Computed properties of CaFeGe2 (Cmcm)

The starting structure is a guess, made by putting other elements into another crystal's structure, and relaxing or resizing it with learned potentials.

Method
Structure relaxed by r2SCAN in the program VASP. Relaxed separately: PBEsol (VASP) and the machine-learned potential PET-OMat-S.

Computing times, on virtual CPUs of a shared Intel Xeon server
Method | k-points | One run
r2SCAN (VASP) | 9×9×9 | not given
PBEsol (VASP) | 9×9×9 | not given
mBEEF (VASP) | 9×9×9 | not given
PET-OMat-S | n/a | under 1 s on 1 CPU
PBEsol+DMFT (w2dynamics) | 8×8×8 | 11 min on 8 CPUs
One run is the wall time to compute the 8-atom cell from scratch, at fixed geometry with those k-points, plus any analysis of its bands, orbitals and charges, which differs between methods. DMFT's k-points and times are for primitive cells, which can have fewer atoms, and one run covers its bands and all the iterations of its loop.

A machine-learned potential finds that this structure, once disturbed, distorts and gains at least 37 meV per atom. r2SCAN tends to overstate a metal's moments. The density of states is a broadened average over interpolated bands, and can be 20% or more from the value at the Fermi level itself. Bulk CaFeGe2 was computed with one antiparallel order, which can lower its symmetry. At its relaxed geometry under PBEsol, the parallel order ends about 45 meV per magnetic atom higher, and no other order was tried. That test may not hold for r2SCAN, which finds much larger moments.

Structure
The crystal is orthorhombic (Cmcm). Its primitive cell in POSCAR format:
CaFeGe2
1.0
2.189 -8.6149 0
2.189 8.6149 0
0 0 4.1076
Ca Fe Ge
2 2 4
Direct
0.8968 0.1032 0.25
0.1032 0.8968 0.75
0.6811 0.3189 0.25
0.3189 0.6811 0.75
0.5436 0.4564 0.25
0.4564 0.5436 0.75
0.2458 0.7542 0.25
0.7542 0.2458 0.75

Stability
At 0 K, PET-OMat-S finds it unstable, with imaginary vibration at the zone centre (down to 143i cm⁻¹).

Properties
Formation energy (eV/atom): r2SCAN gives −0.307, PBEsol gives −0.369, PET-OMat-S gives −0.307
Volume per atom (Å³): r2SCAN gives 19.37, PBEsol gives 18.36, PET-OMat-S gives 19.31
Density of states at E_F (states/eV per atom): r2SCAN gives 0.49, PBEsol gives 0.82

It has no band gap in r2SCAN, and the states at the Fermi level are mainly Fe d. Dynamical mean-field theory (PBEsol+DMFT in w2dynamics; U = 6.6 eV and J = 0.82 eV on Fe d) describes the paramagnet at 600 K. Such results depend on U and J. The paramagnet is a metal whose quasiparticles are damped, so its mass enhancement is rough. It has a mass enhancement of 2.3 and unscreened d moments of up to 1.2 μB.